Relaxed structures from a DFT study of Co substituting for Sc at the Σ3 (112)[1-10] symmetric tilt grain boundary in L12 Al3Sc

They can include metastable forms and reference structures, such as a clean host or a free molecule. Learned potentials proposed many of the starting structures, and made any amorphous part.

A periodic cell (Al180CoSc59, net moment 1.4 μB), relaxed in r2SCAN with the first 40 atoms held:
240
Lattice="11.5587 7.0782 0 -11.5587 7.0782 0 0 0 25.6101" pbc="T T T"
Sc 0 2.244 0.125
Sc 0 9.322 0.125
Al -7.167 4.613 0.354
Al -4.392 4.613 0.354
Al 4.392 4.613 0.354
Al 7.167 4.613 0.354
Al -1.486 4.699 0.416
Al 1.485 4.699 0.416
Al -1.486 11.777 0.416
Al 1.485 11.777 0.416
Sc -2.957 2.21 0.86
Sc 2.957 2.21 0.86
Al -5.78 9.195 0.866
Al 5.779 9.195 0.866
Sc -2.957 9.288 0.86
Sc 2.957 9.288 0.86
Al -10.169 7.025 1.826
Al -1.39 7.025 1.826
Al 1.39 7.025 1.826
Al 10.169 7.025 1.826
Al -7.186 6.944 1.862
Al -4.374 6.944 1.862
Al 4.373 6.943 1.862
Al 7.185 6.943 1.862
Al -5.78 4.835 23.697
Sc -2.883 4.805 23.654
Sc 2.883 4.805 23.654
Al 5.779 4.835 23.697
Sc -2.883 11.883 23.654
Sc 2.883 11.883 23.654
Al 0 4.733 23.753
Al 0 11.811 23.753
Al -9.997 7.127 24.718
Al -1.562 7.127 24.718
Al 1.562 7.127 24.718
Al 9.997 7.127 24.718
Al -7.208 7.172 24.718
Al -4.351 7.172 24.718
Al 4.351 7.172 24.718
Al 7.208 7.172 24.718
Al -2.901 4.562 2.743
Al 2.903 4.561 2.743
Al -2.899 11.637 2.745
Al 2.901 11.638 2.744
Sc -5.781 4.553 2.776
Sc 0.001 4.606 2.775
Sc 5.782 4.554 2.776
Sc 0.001 11.682 2.776
Al -1.425 2.208 3.408
Al 1.426 2.209 3.409
Al -1.423 9.286 3.414
Al 1.424 9.288 3.414
Al -7.221 9.267 3.471
Al -4.334 9.268 3.474
Al 4.336 9.267 3.473
Al 7.222 9.268 3.472
Al 0.002 14.041 4.348
Sc -8.673 6.946 4.355
Al -5.778 6.944 4.357
Sc -2.884 6.949 4.358
Sc 2.886 6.948 4.356
Al 5.78 6.944 4.357
Sc 8.675 6.948 4.356
Al 0.001 6.966 4.35
Al -7.226 4.589 5.23
Al -4.335 4.59 5.224
Al -1.444 4.6 5.215
Al 1.448 4.599 5.215
Al 4.339 4.589 5.226
Al 7.229 4.59 5.229
Al -1.442 11.676 5.223
Al 1.446 11.675 5.222
Al -2.884 2.228 5.98
Sc 0.001 2.23 5.964
Al 2.887 2.228 5.981
Sc -5.773 9.29 5.999
Al -2.878 9.307 5.99
Sc 0.001 9.311 5.98
Al 2.882 9.307 5.99
Sc 5.776 9.291 5.999
Al -10.115 6.934 6.865
Al -7.227 6.921 6.864
Al -4.325 6.926 6.865
Al -1.439 6.94 6.864
Al 1.443 6.938 6.864
Al 4.327 6.926 6.864
Al 7.23 6.922 6.863
Al 10.119 6.935 6.865
Al 0.002 4.581 7.722
Al -5.781 4.559 7.754
Sc -2.897 4.576 7.754
Sc 2.901 4.575 7.755
Al 5.784 4.559 7.753
Sc -2.889 11.652 7.774
Al 0.002 11.66 7.751
Sc 2.892 11.651 7.774
Al -1.439 2.205 8.451
Al 1.443 2.204 8.451
Al -7.218 9.261 8.462
Al -4.323 9.265 8.482
Al -1.429 9.281 8.484
Al 1.434 9.28 8.485
Al 4.325 9.264 8.48
Al 7.221 9.262 8.463
Sc -5.767 6.915 9.35
Sc 5.769 6.915 9.348
Al -8.651 6.914 9.385
Al -2.892 6.904 9.4
Sc 0.001 6.935 9.388
Al 2.895 6.902 9.402
Al 8.654 6.915 9.386
Sc 0.002 14.018 9.394
Al -1.501 4.636 10.309
Al 1.507 4.638 10.312
Al -1.496 11.741 10.396
Al 1.501 11.741 10.398
Al -7.204 4.628 10.516
Al -4.354 4.625 10.487
Al 4.36 4.623 10.483
Al 7.208 4.628 10.512
Sc -2.888 2.233 10.821
Sc 2.891 2.233 10.822
Al 0.001 2.315 10.869
Al -5.775 9.289 10.892
Sc -2.867 9.294 10.858
Sc 2.871 9.293 10.86
Al 5.778 9.289 10.892
Al 0.001 9.349 10.964
Al -4.303 6.943 11.931
Al 4.304 6.943 11.932
Al -7.199 6.982 11.915
Al 7.201 6.98 11.914
Al -10.028 7.054 11.911
Al 10.031 7.052 11.911
Al -1.458 6.866 11.989
Al 1.459 6.867 11.989
Co 0 4.484 12.18
Sc 0.002 11.911 12.935
Al -7.193 9.619 13.133
Al 7.196 9.616 13.134
Al -1.407 2.521 13.16
Al 1.41 2.521 13.161
Al -1.468 9.436 13.222
Al 1.471 9.437 13.224
Al -4.394 9.541 13.152
Al 4.398 9.542 13.152
Sc -2.852 4.904 13.688
Sc 2.851 4.904 13.69
Al -5.749 4.995 13.658
Al 5.752 4.997 13.658
Sc -2.958 11.971 13.651
Sc 2.96 11.97 13.652
Al -10.174 7.189 14.611
Al 10.176 7.191 14.609
Al -7.181 7.259 14.647
Al 7.183 7.258 14.647
Al -4.367 7.237 14.679
Al -1.409 7.181 14.692
Al 1.41 7.18 14.694
Al 4.37 7.237 14.68
Al -2.869 2.557 15.515
Al 2.869 2.559 15.518
Al -2.903 9.608 15.547
Al 2.904 9.607 15.548
Sc 0 2.529 15.586
Sc -5.794 9.637 15.568
Sc 0.001 9.56 15.598
Sc 5.796 9.636 15.568
Al -1.42 11.97 16.197
Al 1.423 11.971 16.197
Al -7.217 4.914 16.265
Al -4.331 4.91 16.284
Al -1.436 4.885 16.316
Al 1.436 4.886 16.315
Al 4.332 4.91 16.285
Al 7.218 4.915 16.265
Al 0.001 0.131 17.14
Sc -8.681 7.229 17.14
Sc 8.682 7.23 17.139
Al -5.786 7.228 17.153
Sc -2.889 7.224 17.186
Al 0 7.204 17.194
Sc 2.889 7.223 17.187
Al 5.787 7.228 17.154
Al -1.444 2.488 18.035
Al 1.444 2.488 18.036
Al -7.233 9.58 18.026
Al -4.339 9.575 18.031
Al -1.446 9.567 18.039
Al 1.445 9.566 18.041
Al 4.338 9.575 18.03
Al 7.231 9.579 18.027
Al -2.885 4.847 18.806
Al 2.884 4.847 18.805
Sc -5.784 4.867 18.805
Sc 0 4.851 18.829
Sc 5.784 4.867 18.805
Al -2.88 11.932 18.785
Sc 0.001 11.931 18.775
Al 2.881 11.933 18.785
Al -10.118 7.211 19.668
Al -7.236 7.226 19.66
Al -4.334 7.228 19.671
Al -1.441 7.221 19.696
Al 1.44 7.22 19.697
Al 4.334 7.227 19.671
Al 7.237 7.226 19.66
Al 10.118 7.213 19.668
Sc -2.894 2.486 20.574
Al -0.001 2.475 20.561
Sc 2.893 2.485 20.575
Al -5.781 9.582 20.555
Sc -2.897 9.567 20.576
Al 0 9.562 20.565
Sc 2.896 9.567 20.577
Al 5.78 9.582 20.555
Al -1.435 4.85 21.295
Al -7.232 4.878 21.275
Al -4.333 4.874 21.28
Al 1.434 4.85 21.295
Al 4.334 4.872 21.282
Al 7.232 4.878 21.273
Al -1.433 11.931 21.281
Al 1.432 11.932 21.28
Sc -5.782 7.219 22.143
Sc 5.782 7.219 22.143
Sc 0 0.107 22.211
Al -8.656 7.211 22.191
Al -2.905 7.215 22.196
Sc 0 7.188 22.223
Al 2.904 7.214 22.197
Al 8.656 7.212 22.19
Al -1.495 2.387 23.183
Al 1.494 2.387 23.183
Al -1.496 9.467 23.186
Al 1.494 9.467 23.186
Al -7.2 9.497 23.292
Al -4.36 9.498 23.296
Al 4.358 9.498 23.297
Al 7.197 9.499 23.292

A periodic cell (Al180CoSc59), relaxed in r2SCAN with the first 40 atoms held:
240
Lattice="11.5587 7.0782 0 -11.5587 7.0782 0 0 0 25.6101" pbc="T T T"
Sc 0 2.244 0.125
Sc 0 9.322 0.125
Al -7.167 4.613 0.354
Al -4.392 4.613 0.354
Al 4.392 4.613 0.354
Al 7.167 4.613 0.354
Al -1.486 4.699 0.416
Al 1.485 4.699 0.416
Al -1.486 11.777 0.416
Al 1.485 11.777 0.416
Sc -2.957 2.21 0.86
Sc 2.957 2.21 0.86
Al -5.78 9.195 0.866
Al 5.779 9.195 0.866
Sc -2.957 9.288 0.86
Sc 2.957 9.288 0.86
Al -10.169 7.025 1.826
Al -1.39 7.025 1.826
Al 1.39 7.025 1.826
Al 10.169 7.025 1.826
Al -7.186 6.944 1.862
Al -4.374 6.944 1.862
Al 4.373 6.943 1.862
Al 7.185 6.943 1.862
Al -5.78 4.835 23.697
Sc -2.883 4.805 23.654
Sc 2.883 4.805 23.654
Al 5.779 4.835 23.697
Sc -2.883 11.883 23.654
Sc 2.883 11.883 23.654
Al 0 4.733 23.753
Al 0 11.811 23.753
Al -9.997 7.127 24.718
Al -1.562 7.127 24.718
Al 1.562 7.127 24.718
Al 9.997 7.127 24.718
Al -7.208 7.172 24.718
Al -4.351 7.172 24.718
Al 4.351 7.172 24.718
Al 7.208 7.172 24.718
Al -2.9 4.57 2.747
Al 2.901 4.569 2.747
Al -2.899 11.652 2.75
Al 2.901 11.652 2.749
Sc -5.779 4.563 2.779
Sc 0.001 4.616 2.782
Sc 5.779 4.563 2.779
Sc 0.001 11.699 2.79
Al -1.422 2.217 3.417
Al 1.423 2.22 3.419
Al -1.423 9.299 3.41
Al 1.424 9.301 3.412
Al -7.225 9.278 3.477
Al -4.337 9.281 3.477
Al 4.338 9.279 3.476
Al 7.225 9.279 3.478
Sc -8.678 6.966 4.372
Al -5.781 6.962 4.359
Sc -2.883 6.965 4.359
Al 0.001 6.984 4.353
Sc 2.885 6.964 4.357
Al 5.781 6.962 4.358
Sc 8.679 6.968 4.373
Al 0 14.064 4.367
Al -7.224 4.611 5.233
Al -4.33 4.611 5.231
Al -1.444 4.619 5.228
Al 1.446 4.617 5.227
Al 4.333 4.61 5.232
Al 7.227 4.61 5.231
Al -1.443 11.708 5.238
Al 1.444 11.707 5.238
Al -2.877 2.25 6.008
Sc 0 2.258 5.995
Al 2.877 2.251 6.008
Sc -5.788 9.315 6.011
Al -2.884 9.333 5.989
Sc -0.001 9.341 5.98
Al 2.885 9.335 5.989
Sc 5.789 9.314 6.011
Al -10.127 6.973 6.911
Al -7.233 6.955 6.872
Al -4.328 6.956 6.861
Al -1.439 6.969 6.867
Al 1.44 6.968 6.866
Al 4.328 6.956 6.861
Al 7.235 6.957 6.872
Al 10.128 6.974 6.911
Al -5.774 4.589 7.759
Sc -2.893 4.611 7.766
Al 0.001 4.613 7.761
Sc 2.895 4.611 7.765
Al 5.775 4.589 7.76
Sc -2.901 11.685 7.768
Al 0.001 11.715 7.779
Sc 2.904 11.685 7.77
Al -1.428 2.256 8.527
Al 1.43 2.256 8.526
Al -7.246 9.299 8.505
Al -4.338 9.299 8.477
Al -1.431 9.325 8.475
Al 1.432 9.326 8.475
Al 4.338 9.299 8.475
Al 7.246 9.299 8.506
Sc -5.771 6.946 9.339
Sc 5.769 6.947 9.339
Al -8.647 6.963 9.393
Al -2.904 6.957 9.378
Sc 0 6.987 9.393
Al 2.903 6.957 9.376
Al 8.647 6.962 9.394
Sc 0 14.094 9.553
Al -1.498 4.71 10.378
Al 1.499 4.71 10.375
Al -1.475 11.737 10.361
Al 1.477 11.738 10.363
Al -7.2 4.66 10.492
Al -4.35 4.653 10.489
Al 4.352 4.651 10.485
Al 7.203 4.662 10.493
Sc -2.887 9.344 10.842
Sc 2.887 9.344 10.842
Sc -2.847 2.264 10.934
Sc 2.848 2.264 10.933
Al -5.788 9.326 10.906
Al 5.787 9.325 10.905
Al -0.001 9.409 10.945
Al 0.001 2.481 10.973
Al -9.771 6.857 11.918
Al 9.768 6.852 11.917
Al -7.128 6.977 11.947
Al -4.333 6.986 11.907
Al 4.332 6.985 11.909
Al 7.125 6.975 11.945
Al -1.557 7.061 11.899
Al 1.557 7.064 11.899
Co -0.003 0.97 12.782
Sc 0.002 4.928 12.916
Sc 0 11.998 12.954
Al -7.154 9.532 13.202
Al -4.381 9.519 13.158
Al -1.473 9.472 13.218
Al 1.474 9.473 13.218
Al 4.381 9.518 13.158
Al 7.153 9.533 13.201
Al -1.478 2.569 13.468
Al 1.477 2.567 13.469
Sc -2.981 4.888 13.642
Sc 2.982 4.886 13.642
Al 5.779 4.949 13.672
Al -5.778 4.952 13.669
Sc -2.993 11.904 13.692
Sc 2.991 11.903 13.691
Al -1.385 7.117 14.626
Al 1.388 7.115 14.626
Al -10.165 7.188 14.608
Al 10.161 7.191 14.609
Al -7.181 7.217 14.678
Al -4.361 7.209 14.667
Al 4.363 7.206 14.665
Al 7.182 7.217 14.678
Al -2.959 2.478 15.602
Al 2.957 2.479 15.602
Sc 0 9.539 15.586
Sc -5.73 9.589 15.595
Al -2.879 9.573 15.559
Al 2.878 9.574 15.559
Sc 5.731 9.591 15.595
Al -1.37 4.726 16.101
Al 1.371 4.724 16.1
Al -1.403 11.963 16.186
Al 1.404 11.963 16.188
Al -7.233 4.871 16.29
Al -4.333 4.859 16.267
Al 4.333 4.858 16.268
Al 7.234 4.87 16.29
Al -0.002 0.151 17.093
Al 0 7.13 17.12
Sc 2.874 7.164 17.149
Sc -8.676 7.174 17.155
Al -5.771 7.187 17.164
Sc -2.874 7.165 17.15
Al 5.773 7.187 17.163
Sc 8.674 7.174 17.153
Al -1.408 2.448 17.929
Al 1.406 2.449 17.929
Al -7.222 9.527 18.035
Al -4.32 9.534 18.043
Al -1.439 9.523 18.026
Al 1.438 9.521 18.026
Al 4.32 9.534 18.042
Al 7.221 9.527 18.036
Sc -5.768 4.828 18.797
Al -2.867 4.793 18.77
Sc 0.001 4.809 18.75
Al 2.867 4.794 18.768
Sc 5.77 4.828 18.796
Al -2.876 11.894 18.788
Sc 0.001 11.895 18.78
Al 2.876 11.896 18.788
Al -10.125 7.197 19.641
Al 10.123 7.197 19.643
Al -7.23 7.197 19.661
Al -4.321 7.193 19.661
Al -1.434 7.174 19.654
Al 1.434 7.171 19.654
Al 4.321 7.192 19.66
Al 7.23 7.199 19.66
Al -0.001 2.463 20.507
Al -0.001 9.535 20.549
Sc -2.897 2.464 20.568
Sc 2.894 2.463 20.567
Sc -2.886 9.54 20.568
Sc 2.884 9.539 20.567
Al -5.774 9.559 20.556
Al 5.773 9.56 20.558
Al -1.431 4.823 21.273
Al 1.431 4.825 21.271
Al -7.23 4.853 21.275
Al -4.328 4.854 21.272
Al 4.328 4.855 21.273
Al 7.231 4.855 21.273
Al -1.432 11.913 21.28
Al 1.432 11.914 21.28
Sc -5.78 7.205 22.141
Sc 5.78 7.205 22.141
Sc 0 0.104 22.182
Al -8.658 7.2 22.186
Al -2.902 7.198 22.186
Sc 0 7.169 22.2
Al 2.901 7.197 22.185
Al 8.658 7.201 22.186
Al -1.491 2.384 23.169
Al 1.488 2.384 23.168
Al -1.491 9.46 23.172
Al 1.49 9.459 23.172
Al -7.201 9.494 23.28
Al -4.359 9.494 23.28
Al 4.356 9.492 23.278
Al 7.199 9.494 23.281

A periodic cell (Al180CoSc59, net moment 0.8 μB), relaxed in r2SCAN with the first 40 atoms held:
240
Lattice="11.5587 7.0782 0 -11.5587 7.0782 0 0 0 25.6101" pbc="T T T"
Sc 0 2.244 0.125
Sc 0 9.322 0.125
Al -7.167 4.613 0.354
Al -4.392 4.613 0.354
Al 4.392 4.613 0.354
Al 7.167 4.613 0.354
Al -1.486 4.699 0.416
Al 1.485 4.699 0.416
Al -1.486 11.777 0.416
Al 1.485 11.777 0.416
Sc -2.957 2.21 0.86
Sc 2.957 2.21 0.86
Al -5.78 9.195 0.866
Al 5.779 9.195 0.866
Sc -2.957 9.288 0.86
Sc 2.957 9.288 0.86
Al -10.169 7.025 1.826
Al -1.39 7.025 1.826
Al 1.39 7.025 1.826
Al 10.169 7.025 1.826
Al -7.186 6.944 1.862
Al -4.374 6.944 1.862
Al 4.373 6.943 1.862
Al 7.185 6.943 1.862
Al -5.78 4.835 23.697
Sc -2.883 4.805 23.654
Sc 2.883 4.805 23.654
Al 5.779 4.835 23.697
Sc -2.883 11.883 23.654
Sc 2.883 11.883 23.654
Al 0 4.733 23.753
Al 0 11.811 23.753
Al -9.997 7.127 24.718
Al -1.562 7.127 24.718
Al 1.562 7.127 24.718
Al 9.997 7.127 24.718
Al -7.208 7.172 24.718
Al -4.351 7.172 24.718
Al 4.351 7.172 24.718
Al 7.208 7.172 24.718
Al 2.902 4.577 2.747
Al -2.899 11.656 2.748
Sc -5.779 4.57 2.786
Al -2.899 4.579 2.751
Sc 0.002 4.622 2.785
Sc 5.781 4.567 2.782
Sc 0.002 11.7 2.786
Al 2.902 11.658 2.751
Al -1.421 2.226 3.414
Al 1.425 2.226 3.416
Al -1.422 9.303 3.415
Al 1.423 9.307 3.415
Al -7.22 9.284 3.48
Al -4.336 9.285 3.481
Al 4.336 9.286 3.473
Al 7.225 9.287 3.474
Sc -8.671 6.977 4.371
Al -5.778 6.973 4.37
Sc -2.884 6.978 4.371
Al -0.001 6.993 4.357
Sc 2.883 6.976 4.362
Al 5.781 6.973 4.357
Sc 8.68 6.976 4.362
Al 0.006 14.071 4.359
Al -7.222 4.629 5.245
Al -4.332 4.629 5.242
Al -1.442 4.635 5.234
Al 1.448 4.631 5.229
Al 4.335 4.622 5.234
Al 7.229 4.621 5.233
Al -1.441 11.711 5.231
Al 1.449 11.713 5.235
Al -2.876 2.27 5.993
Sc 0.008 2.27 5.99
Al 2.889 2.264 6.012
Sc -5.777 9.329 6.022
Al -2.884 9.342 6.01
Sc -0.003 9.349 5.99
Sc 5.782 9.333 6.003
Al 2.882 9.35 5.995
Al -10.107 6.987 6.89
Al -7.224 6.974 6.891
Al -4.33 6.975 6.89
Al -1.443 6.987 6.886
Al 1.438 6.985 6.876
Al 4.328 6.975 6.859
Al 7.236 6.974 6.859
Al 10.129 6.985 6.878
Al -5.776 4.618 7.779
Sc -2.89 4.632 7.782
Al 0.003 4.634 7.76
Sc 2.895 4.63 7.761
Al 5.782 4.615 7.761
Sc -2.889 11.708 7.763
Al 0.005 11.715 7.76
Sc 2.899 11.712 7.789
Al -1.421 2.266 8.492
Al 1.452 2.271 8.519
Al -7.226 9.332 8.525
Al -4.332 9.33 8.524
Al -1.442 9.346 8.515
Al 1.429 9.345 8.492
Al 4.328 9.321 8.474
Al 7.234 9.322 8.475
Sc 5.782 6.983 9.323
Al -8.644 6.993 9.425
Sc -5.779 6.99 9.391
Al -2.905 6.988 9.417
Sc -0.002 7.001 9.414
Al 2.903 6.975 9.383
Al 8.664 6.975 9.381
Sc 0.013 14.081 9.42
Al -1.491 4.714 10.383
Al 1.509 4.716 10.385
Al 4.37 4.69 10.431
Al 7.198 4.691 10.439
Al -1.5 11.795 10.385
Al 1.498 11.796 10.386
Al -4.354 4.694 10.517
Al -7.2 4.707 10.555
Sc -2.885 2.294 10.855
Sc 2.915 2.317 10.941
Al 5.779 9.345 10.894
Sc -2.904 9.39 10.927
Sc 2.885 9.375 10.858
Al 0.009 2.365 10.964
Al -5.778 9.373 11.024
Al -0.006 9.442 10.964
Al -1.556 7.045 11.929
Al 4.347 7.009 11.897
Al 7.215 7.013 11.893
Al -9.985 7.051 11.938
Al 1.545 7.057 11.912
Al 10.019 7.056 11.911
Al -7.187 7.047 12.002
Al -4.348 7.021 11.954
Sc 0.006 4.828 12.927
Sc 0.006 11.913 12.927
Al -1.488 2.381 13.229
Al 1.495 9.472 13.237
Al 7.165 9.548 13.17
Al 4.388 9.555 13.17
Al 1.467 2.375 13.271
Al -1.475 9.45 13.266
Al -7.053 9.635 13.42
Al -4.445 9.595 13.36
Sc 2.934 4.889 13.599
Al 5.778 5.017 13.574
Sc -2.93 11.975 13.586
Sc -2.948 4.862 13.668
Al -5.775 4.953 13.68
Sc 2.967 11.969 13.682
Al -10.178 7.132 14.645
Al -1.376 7.111 14.638
Al 1.396 7.128 14.63
Al 10.162 7.12 14.629
Al -4.328 7.157 14.675
Al 4.365 7.198 14.655
Al 7.184 7.191 14.651
Al -7.12 7.269 14.741
Sc -0.028 2.438 15.6
Al -2.913 2.488 15.555
Al 2.923 2.48 15.562
Al -2.934 9.55 15.562
Sc 0.006 9.514 15.601
Al 2.904 9.574 15.559
Sc 5.775 9.552 15.594
Co -5.397 9.041 15.671
Al 7.137 4.721 16.144
Al -1.422 4.832 16.224
Al 1.437 4.827 16.184
Al 4.386 4.752 16.158
Al -1.454 11.897 16.186
Al 1.419 11.915 16.209
Al -4.334 4.839 16.281
Al -7.213 4.863 16.278
Al 5.772 7.135 17.129
Sc 2.888 7.161 17.149
Sc 8.657 7.152 17.143
Al -0.014 0.076 17.158
Sc -8.695 7.147 17.171
Al 0.005 7.148 17.159
Al -5.772 7.166 17.152
Sc -2.875 7.152 17.166
Al -7.162 9.52 17.892
Al -4.376 9.516 17.943
Al -1.453 2.434 18.034
Al 1.46 2.429 18.017
Al -1.46 9.509 18.017
Al 1.446 9.512 18.031
Al 4.332 9.52 18.035
Al 7.223 9.517 18.034
Al 2.904 4.78 18.749
Al -2.905 11.855 18.745
Sc -5.776 4.821 18.805
Al -2.874 4.796 18.793
Sc 0.026 4.79 18.764
Sc 5.777 4.829 18.782
Sc -0.019 11.875 18.762
Al 2.879 11.876 18.788
Al -7.226 7.197 19.639
Al -4.328 7.189 19.648
Al 4.327 7.176 19.646
Al 7.226 7.174 19.646
Al -10.124 7.174 19.67
Al -1.433 7.168 19.669
Al 1.445 7.165 19.666
Al 10.111 7.17 19.664
Al -0.001 2.443 20.547
Al -5.782 9.547 20.488
Sc -2.899 9.529 20.547
Al -0.003 9.522 20.547
Sc -2.9 2.45 20.566
Sc 2.895 2.454 20.55
Sc 2.893 9.531 20.564
Al 5.776 9.55 20.555
Al -7.229 4.849 21.275
Al -4.33 4.847 21.275
Al -1.426 4.817 21.281
Al 1.437 4.818 21.277
Al 4.331 4.835 21.266
Al 7.227 4.835 21.264
Al -1.439 11.895 21.275
Al 1.427 11.9 21.28
Sc -5.78 7.209 22.12
Sc 5.778 7.192 22.129
Sc -0.002 0.088 22.207
Al -8.657 7.199 22.186
Al -2.902 7.198 22.183
Sc 0.001 7.167 22.209
Al 2.903 7.191 22.183
Al 8.654 7.191 22.182
Al -1.493 2.379 23.171
Al 1.491 2.381 23.171
Al -1.494 9.459 23.17
Al 1.491 9.458 23.172
Al -7.203 9.493 23.281
Al -4.359 9.494 23.274
Al 4.358 9.49 23.273
Al 7.197 9.49 23.275
